Relaxed structures from a DFT study of the ligand transfer F* + SiCl4 → Cl* + SiFCl3, which hands Cl to a top Al atom (originally bonded to 6 F; already with 1 Cl in place of as many F) on α-AlF3(01-12) at its sixfold site

They can include metastable forms and reference structures, such as a clean host or a free molecule. Learned potentials proposed many of the starting structures, and made any amorphous part.

A slab (Al48Cl5F143Si), relaxed in r2SCAN+rVV10 with the first 56 atoms held:
197
Lattice="13.872 0 0 0.5614 13.8607 0 0 0 27.5" pbc="T T F"
F 6.68 0.451 6
F 13.616 0.451 6.001
F 3.353 3.916 6
F 10.285 3.914 6.001
F 6.958 7.379 6.001
F 13.898 7.383 6
F 3.633 10.847 6
F 10.57 10.849 6
F 1.965 0.369 7.363
F 8.901 0.369 7.363
F 3.991 1.794 7.396
F 10.927 1.794 7.397
F 5.574 3.834 7.363
F 12.509 3.834 7.362
F 0.663 5.26 7.395
F 7.6 5.259 7.396
F 2.246 7.3 7.363
F 9.181 7.299 7.362
F 4.272 8.725 7.396
F 11.207 8.725 7.395
F 5.854 10.765 7.363
F 12.791 10.765 7.363
F 0.944 12.19 7.396
F 7.88 12.19 7.396
Al 0.153 0.141 7.579
Al 7.089 0.141 7.579
Al 3.762 3.606 7.579
Al 10.697 3.606 7.58
Al 0.434 7.072 7.579
Al 7.37 7.071 7.579
Al 4.042 10.536 7.579
Al 10.978 10.537 7.579
Al 3.605 0.18 7.966
Al 10.541 0.18 7.967
Al 0.277 3.646 7.966
Al 7.214 3.645 7.967
Al 3.886 7.111 7.966
Al 10.822 7.111 7.965
Al 0.559 10.576 7.966
Al 7.494 10.576 7.966
F 6.93 1.913 8.076
F 13.866 1.913 8.076
F 2.002 3.298 8.083
F 8.938 3.297 8.086
F 3.603 5.378 8.076
F 10.539 5.378 8.075
F 5.611 6.763 8.085
F 12.546 6.763 8.082
F 7.211 8.843 8.075
F 14.147 8.843 8.077
F 2.283 10.227 8.084
F 9.219 10.228 8.083
F 3.883 12.308 8.076
F 10.819 12.308 8.077
F 5.891 13.693 8.084
F 12.827 13.693 8.084
F 4.139 3.339 9.424
F 11.078 3.338 9.42
F 0.813 6.802 9.423
F 7.749 6.804 9.422
F 4.423 10.268 9.419
F 1.095 13.733 9.421
F 8.028 13.735 9.423
F 11.341 10.283 9.453
F 3.291 0.606 9.614
F 10.228 0.591 9.617
F 6.898 4.072 9.614
F 13.839 4.07 9.615
F 3.576 7.534 9.616
F 10.512 7.532 9.616
F 7.196 11.004 9.616
F 14.117 10.998 9.615
F 5.455 0.6 10.873
F 12.394 0.593 10.872
F 0.669 2.014 10.878
F 7.601 2.018 10.876
F 2.131 4.062 10.88
F 9.065 4.064 10.874
F 4.279 5.481 10.883
F 11.216 5.479 10.874
F 5.741 7.529 10.88
F 12.678 7.523 10.884
F 0.957 8.942 10.878
F 7.887 8.947 10.878
F 2.41 10.991 10.868
F 9.354 10.999 10.93
F 4.557 12.412 10.876
F 11.489 12.403 10.927
Al 0.272 0.274 11.137
Al 7.207 0.279 11.138
Al 3.882 3.741 11.141
Al 10.818 3.741 11.135
Al 0.557 7.205 11.14
Al 7.494 7.208 11.138
Al 4.161 10.672 11.133
Al 11.102 10.665 11.204
Al 3.744 0.28 11.349
Al 7.352 3.746 11.347
Al 0.698 10.671 11.348
Al 10.678 0.276 11.35
Al 0.418 3.742 11.351
Al 4.028 7.21 11.351
Al 10.963 7.205 11.352
Al 7.634 10.678 11.35
F 3.495 2.043 11.616
F 10.428 2.043 11.602
F 5.599 3.421 11.611
F 12.537 3.418 11.609
F 7.101 5.509 11.612
F 14.043 5.506 11.617
F 2.276 6.883 11.613
F 9.208 6.879 11.611
F 3.776 8.973 11.614
F 10.709 8.958 11.628
F 12.829 10.336 11.618
F 5.878 10.351 11.601
F 7.376 12.442 11.615
F 14.324 12.436 11.614
F 2.553 13.816 11.61
F 9.482 13.823 11.613
F 13.842 0.744 12.871
F 6.892 0.752 12.872
F 3.578 4.207 12.879
F 10.516 4.211 12.866
F 7.192 7.673 12.875
F 14.13 7.671 12.877
F 3.843 11.139 12.864
F 10.842 11.074 12.968
F 4.136 0.005 13.068
F 11.077 0.014 13.059
F 0.809 3.467 13.071
F 7.737 3.47 13.065
F 4.42 6.938 13.072
F 11.344 6.922 13.072
F 1.092 10.397 13.068
F 8.014 10.399 13.065
F 11.215 2.135 14.327
F 2.125 0.63 14.417
F 9.055 0.662 14.39
F 4.271 2.143 14.411
F 5.731 4.099 14.427
F 12.672 4.084 14.426
F 0.955 5.602 14.41
F 7.877 5.607 14.394
F 2.41 7.564 14.426
F 11.465 9.038 14.446
F 4.566 9.074 14.409
F 5.999 11.048 14.351
F 1.228 12.537 14.398
F 8.156 12.554 14.402
Al 0.382 0.411 14.517
Al 7.311 0.426 14.518
Al 3.988 3.88 14.527
Al 10.927 3.865 14.512
Al 0.668 7.34 14.524
Al 7.594 7.346 14.525
F 9.335 7.561 14.47
Al 4.267 10.811 14.508
F 12.961 11.027 14.456
Al 11.214 10.787 14.691
Al 3.888 0.394 14.911
Al 10.819 0.418 14.884
Al 0.563 3.856 14.915
Al 7.5 3.865 14.906
Al 4.175 7.329 14.913
Al 11.113 7.3 14.916
Al 0.85 10.79 14.903
Al 7.744 10.804 14.88
F 5.687 0.095 15.098
F 12.619 0.084 15.076
F 0.256 2.053 15.133
F 7.182 2.067 15.134
F 9.296 3.544 15.068
F 2.363 3.551 15.099
F 3.861 5.527 15.134
F 10.796 5.503 15.114
F 5.972 7.009 15.1
F 12.917 7.001 15.087
F 0.536 8.985 15.139
F 7.437 8.998 15.115
F 2.648 10.471 15.076
F 9.517 10.496 15.107
F 4.142 12.451 15.13
F 11.034 12.513 15.091
F 3.598 0.814 16.493
F 0.277 4.275 16.497
F 7.229 4.294 16.489
F 10.861 7.619 16.529
F 3.9 7.759 16.495
F 0.637 11.221 16.497
F 7.389 11.234 16.45
Cl 10.498 1.053 16.913
Cl 11.758 10.472 17.156
Cl 8.857 9.073 18.263
Si 10.24 10.476 18.607
Cl 9.443 12.312 18.636
Cl 11.242 10.085 20.305

A slab (Al48Cl5F143Si), relaxed in r2SCAN+rVV10 with the first 56 atoms held:
197
Lattice="13.872 0 0 0.5614 13.8607 0 0 0 27.5" pbc="T T F"
F 6.68 0.451 6
F 13.616 0.451 6.001
F 3.353 3.916 6
F 10.285 3.914 6.001
F 6.958 7.379 6.001
F 13.898 7.383 6
F 3.633 10.847 6
F 10.57 10.849 6
F 1.965 0.369 7.363
F 8.901 0.369 7.363
F 3.991 1.794 7.396
F 10.927 1.794 7.397
F 5.574 3.834 7.363
F 12.509 3.834 7.362
F 0.663 5.26 7.395
F 7.6 5.259 7.396
F 2.246 7.3 7.363
F 9.181 7.299 7.362
F 4.272 8.725 7.396
F 11.207 8.725 7.395
F 5.854 10.765 7.363
F 12.791 10.765 7.363
F 0.944 12.19 7.396
F 7.88 12.19 7.396
Al 0.153 0.141 7.579
Al 7.089 0.141 7.579
Al 3.762 3.606 7.579
Al 10.697 3.606 7.58
Al 0.434 7.072 7.579
Al 7.37 7.071 7.579
Al 4.042 10.536 7.579
Al 10.978 10.537 7.579
Al 3.605 0.18 7.966
Al 10.541 0.18 7.967
Al 0.277 3.646 7.966
Al 7.214 3.645 7.967
Al 3.886 7.111 7.966
Al 10.822 7.111 7.965
Al 0.559 10.576 7.966
Al 7.494 10.576 7.966
F 6.93 1.913 8.076
F 13.866 1.913 8.076
F 2.002 3.298 8.083
F 8.938 3.297 8.086
F 3.603 5.378 8.076
F 10.539 5.378 8.075
F 5.611 6.763 8.085
F 12.546 6.763 8.082
F 7.211 8.843 8.075
F 14.147 8.843 8.077
F 2.283 10.227 8.084
F 9.219 10.228 8.083
F 3.883 12.308 8.076
F 10.819 12.308 8.077
F 5.891 13.693 8.084
F 12.827 13.693 8.084
F 4.139 3.34 9.424
F 11.076 3.339 9.422
F 0.814 6.801 9.42
F 7.747 6.805 9.424
F 4.422 10.269 9.421
F 11.345 10.28 9.443
F 1.094 13.735 9.422
F 8.027 13.737 9.424
F 3.29 0.605 9.614
F 10.227 0.595 9.616
F 6.9 4.07 9.616
F 13.837 4.067 9.615
F 3.576 7.534 9.616
F 10.51 7.529 9.615
F 7.196 11.001 9.617
F 14.123 11 9.615
F 5.454 0.6 10.874
F 12.393 0.597 10.87
F 0.667 2.013 10.884
F 7.601 2.018 10.883
F 2.129 4.061 10.88
F 9.064 4.065 10.88
F 4.277 5.481 10.883
F 11.214 5.476 10.88
F 5.74 7.529 10.884
F 12.676 7.52 10.876
F 0.96 8.943 10.88
F 7.888 8.947 10.884
F 2.415 10.995 10.874
F 9.354 10.995 10.926
F 4.557 12.413 10.879
F 11.492 12.405 10.917
Al 0.27 0.274 11.139
Al 7.206 0.278 11.142
Al 3.881 3.742 11.141
Al 10.817 3.74 11.139
Al 0.556 7.204 11.135
Al 7.492 7.208 11.142
Al 4.164 10.672 11.137
Al 11.107 10.663 11.185
Al 3.742 0.28 11.349
Al 0.703 10.674 11.349
Al 10.678 0.278 11.35
Al 0.415 3.742 11.351
Al 7.351 3.746 11.351
Al 4.026 7.21 11.352
Al 10.962 7.203 11.352
Al 7.635 10.677 11.355
F 3.493 2.044 11.615
F 10.426 2.044 11.605
F 5.597 3.422 11.612
F 12.534 3.418 11.611
F 7.1 5.509 11.615
F 14.041 5.504 11.613
F 2.273 6.882 11.61
F 9.207 6.879 11.612
F 3.775 8.973 11.615
F 10.713 8.957 11.62
F 5.878 10.35 11.603
F 12.833 10.332 11.608
F 7.377 12.442 11.614
F 14.32 12.438 11.613
F 2.55 13.816 11.611
F 9.483 13.82 11.612
F 6.886 0.745 12.877
F 13.835 0.736 12.879
F 3.574 4.208 12.878
F 10.514 4.203 12.877
F 7.192 7.673 12.88
F 14.121 7.666 12.867
F 3.864 11.137 12.874
F 10.855 11.072 12.936
F 4.13 0.008 13.069
F 11.084 0.035 13.06
F 0.803 3.463 13.072
F 7.736 3.472 13.071
F 4.415 6.935 13.072
F 11.341 6.92 13.073
F 1.104 10.421 13.068
F 7.99 10.406 13.074
F 2.112 0.64 14.408
F 9.049 0.668 14.359
F 4.263 2.144 14.412
F 11.204 2.141 14.407
F 5.725 4.097 14.426
F 12.664 4.092 14.422
F 0.951 5.599 14.394
F 7.874 5.609 14.401
F 2.403 7.557 14.422
F 11.508 9.035 14.435
F 4.557 9.07 14.406
F 6.006 11.038 14.445
F 12.972 11.043 14.443
F 8.154 12.552 14.424
Al 0.369 0.419 14.529
Al 7.307 0.424 14.525
Al 3.982 3.88 14.527
Al 10.919 3.878 14.527
Al 0.66 7.335 14.512
Al 7.592 7.346 14.531
F 9.338 7.56 14.458
Al 4.268 10.809 14.524
F 1.222 12.544 14.454
Al 11.233 10.775 14.642
Al 3.876 0.397 14.908
Al 10.798 0.404 14.894
Al 0.557 3.862 14.912
Al 7.491 3.866 14.912
Al 4.167 7.327 14.913
Al 11.11 7.311 14.918
Al 0.848 10.787 14.916
Al 7.773 10.795 14.915
F 9.545 10.46 15.044
F 11.027 12.491 15.04
F 5.676 0.099 15.098
F 12.604 0.095 15.094
F 0.245 2.062 15.142
F 7.182 2.066 15.139
F 2.355 3.552 15.1
F 9.289 3.558 15.085
F 3.855 5.525 15.136
F 10.794 5.516 15.138
F 5.964 7.012 15.099
F 12.91 6.99 15.082
F 0.527 8.989 15.084
F 7.449 8.989 15.137
F 2.647 10.472 15.09
F 4.126 12.458 15.124
F 3.574 0.813 16.49
F 0.272 4.302 16.49
F 7.212 4.3 16.492
F 10.843 7.692 16.521
F 3.875 7.753 16.494
F 0.616 11.155 16.526
F 7.512 11.21 16.504
Cl 10.391 0.9 16.943
Cl 11.492 10.731 17.227
Cl 13.699 8.188 17.983
Si 12.403 9.553 18.691
Cl 10.913 8.66 19.693
Cl 13.37 10.87 19.857

A slab (Al48Cl2F142), relaxed in r2SCAN+rVV10 with the first 56 atoms held:
192
Lattice="13.872 0 0 0.5614 13.8607 0 0 0 27.5" pbc="T T F"
F 6.68 0.451 6
F 13.616 0.451 6.001
F 3.353 3.916 6
F 10.285 3.914 6.001
F 6.958 7.379 6.001
F 13.898 7.383 6
F 3.633 10.847 6
F 10.57 10.849 6
F 1.965 0.369 7.363
F 8.901 0.369 7.363
F 3.991 1.794 7.396
F 10.927 1.794 7.397
F 5.574 3.834 7.363
F 12.509 3.834 7.362
F 0.663 5.26 7.395
F 7.6 5.259 7.396
F 2.246 7.3 7.363
F 9.181 7.299 7.362
F 4.272 8.725 7.396
F 11.207 8.725 7.395
F 5.854 10.765 7.363
F 12.791 10.765 7.363
F 0.944 12.19 7.396
F 7.88 12.19 7.396
Al 0.153 0.141 7.579
Al 7.089 0.141 7.579
Al 3.762 3.606 7.579
Al 10.697 3.606 7.58
Al 0.434 7.072 7.579
Al 7.37 7.071 7.579
Al 4.042 10.536 7.579
Al 10.978 10.537 7.579
Al 3.605 0.18 7.966
Al 10.541 0.18 7.967
Al 0.277 3.646 7.966
Al 7.214 3.645 7.967
Al 3.886 7.111 7.966
Al 10.822 7.111 7.965
Al 0.559 10.576 7.966
Al 7.494 10.576 7.966
F 6.93 1.913 8.076
F 13.866 1.913 8.076
F 2.002 3.298 8.083
F 8.938 3.297 8.086
F 3.603 5.378 8.076
F 10.539 5.378 8.075
F 5.611 6.763 8.085
F 12.546 6.763 8.082
F 7.211 8.843 8.075
F 14.147 8.843 8.077
F 2.283 10.227 8.084
F 9.219 10.228 8.083
F 3.883 12.308 8.076
F 10.819 12.308 8.077
F 5.891 13.693 8.084
F 12.827 13.693 8.084
F 4.132 3.347 9.423
F 0.811 6.806 9.424
F 7.739 6.819 9.429
F 11.354 10.22 9.409
F 4.423 10.277 9.428
F 1.136 13.724 9.42
F 8.002 13.746 9.443
F 11.054 3.378 9.461
F 3.335 0.598 9.63
F 10.227 0.6 9.602
F 6.912 4.073 9.616
F 13.843 4.069 9.616
F 3.564 7.543 9.617
F 10.511 7.495 9.627
F 7.176 11.002 9.619
F 14.077 11.043 9.583
F 11.506 12.356 10.735
F 12.444 0.604 10.768
F 0.94 8.958 10.84
F 2.403 10.997 10.843
F 0.696 2.01 10.909
F 7.596 2.02 10.907
F 2.122 4.077 10.859
F 4.256 5.502 10.897
F 12.667 7.521 10.889
F 5.718 7.551 10.887
F 7.865 8.961 10.886
F 9.345 10.989 10.893
F 4.555 12.417 10.923
F 5.48 0.604 11
F 9.062 4.069 10.951
F 11.193 5.467 11.003
Al 0.273 0.283 11.137
Al 3.865 3.754 11.138
Al 0.539 7.21 11.135
Al 7.476 7.221 11.147
Al 4.16 10.683 11.139
Al 11.1 10.671 11.119
Al 7.256 0.279 11.187
Al 10.81 3.704 11.24
Al 0.679 10.69 11.247
Al 10.736 0.231 11.323
Al 3.75 0.295 11.379
Al 0.412 3.745 11.352
Al 7.341 3.757 11.354
Al 4.012 7.226 11.357
Al 10.945 7.203 11.376
Al 7.631 10.689 11.356
F 10.446 1.991 11.585
F 3.482 2.053 11.627
F 5.573 3.44 11.592
F 12.556 3.401 11.608
F 7.075 5.531 11.603
F 14.042 5.52 11.624
F 2.254 6.92 11.625
F 9.186 6.913 11.638
F 3.755 8.995 11.621
F 10.714 8.975 11.6
F 12.835 10.342 11.603
F 5.864 10.368 11.634
F 7.38 12.442 11.635
F 14.342 12.427 11.614
F 2.555 13.817 11.623
F 9.521 13.771 11.583
F 13.824 0.67 12.921
F 3.523 4.224 12.87
F 7.148 7.711 12.881
F 14.115 7.756 12.882
F 3.77 11.139 12.899
F 10.868 11.116 12.875
F 11.809 13.667 12.866
F 7.08 0.737 12.969
F 10.551 4.04 13.002
F 1.08 10.41 12.996
F 4.098 0.013 13.12
F 0.834 3.452 13.058
F 7.655 3.504 13.065
F 4.378 6.986 13.095
F 11.353 7.01 13.103
F 8.036 10.419 13.076
F 10.88 1.834 14.34
F 12.645 3.908 14.345
F 0.865 5.62 14.283
F 5.982 11.044 14.338
F 4.176 2.156 14.449
F 5.641 4.144 14.354
F 7.778 5.66 14.389
F 9.306 7.568 14.446
F 8.129 12.576 14.394
F 2.044 0.501 14.451
Al 3.922 3.909 14.522
Al 0.622 7.33 14.515
Al 7.56 7.388 14.53
F 2.35 7.578 14.452
F 4.451 9.118 14.467
F 11.44 9.148 14.485
Al 4.26 10.845 14.53
Al 0.289 0.46 14.595
Al 11.159 10.899 14.562
Al 7.294 0.445 14.674
Al 0.848 10.725 14.679
F 1.06 12.49 14.735
Al 10.897 3.685 14.764
F 12.984 11.01 14.792
Al 3.839 0.412 14.944
Al 0.494 3.886 14.883
Al 7.396 3.915 14.888
Al 4.13 7.338 14.947
Al 11.061 7.287 14.936
Al 7.748 10.846 14.895
F 9.133 3.597 15.042
F 11.109 12.581 15.004
F 7.026 2.13 15.099
F 2.308 3.62 15.107
F 10.834 5.494 15.09
F 3.817 5.559 15.146
F 5.923 7.106 15.128
F 12.9 7.098 15.14
F 7.458 9.042 15.126
F 9.541 10.596 15.147
F 5.636 0.1 15.152
F 0.318 2.089 15.19
F 0.558 9.052 15.182
F 2.547 10.564 15.159
F 4.127 12.443 15.193
F 12.593 0.22 15.325
F 8.932 0.608 15.284
Al 10.781 0.562 15.658
F 0.253 4.461 16.423
F 3.5 0.804 16.521
F 7.035 4.353 16.455
F 10.787 7.723 16.516
F 3.799 7.778 16.517
F 7.354 11.267 16.456
Cl 11.274 2.808 16.787
Cl 11.239 13.598 17.629
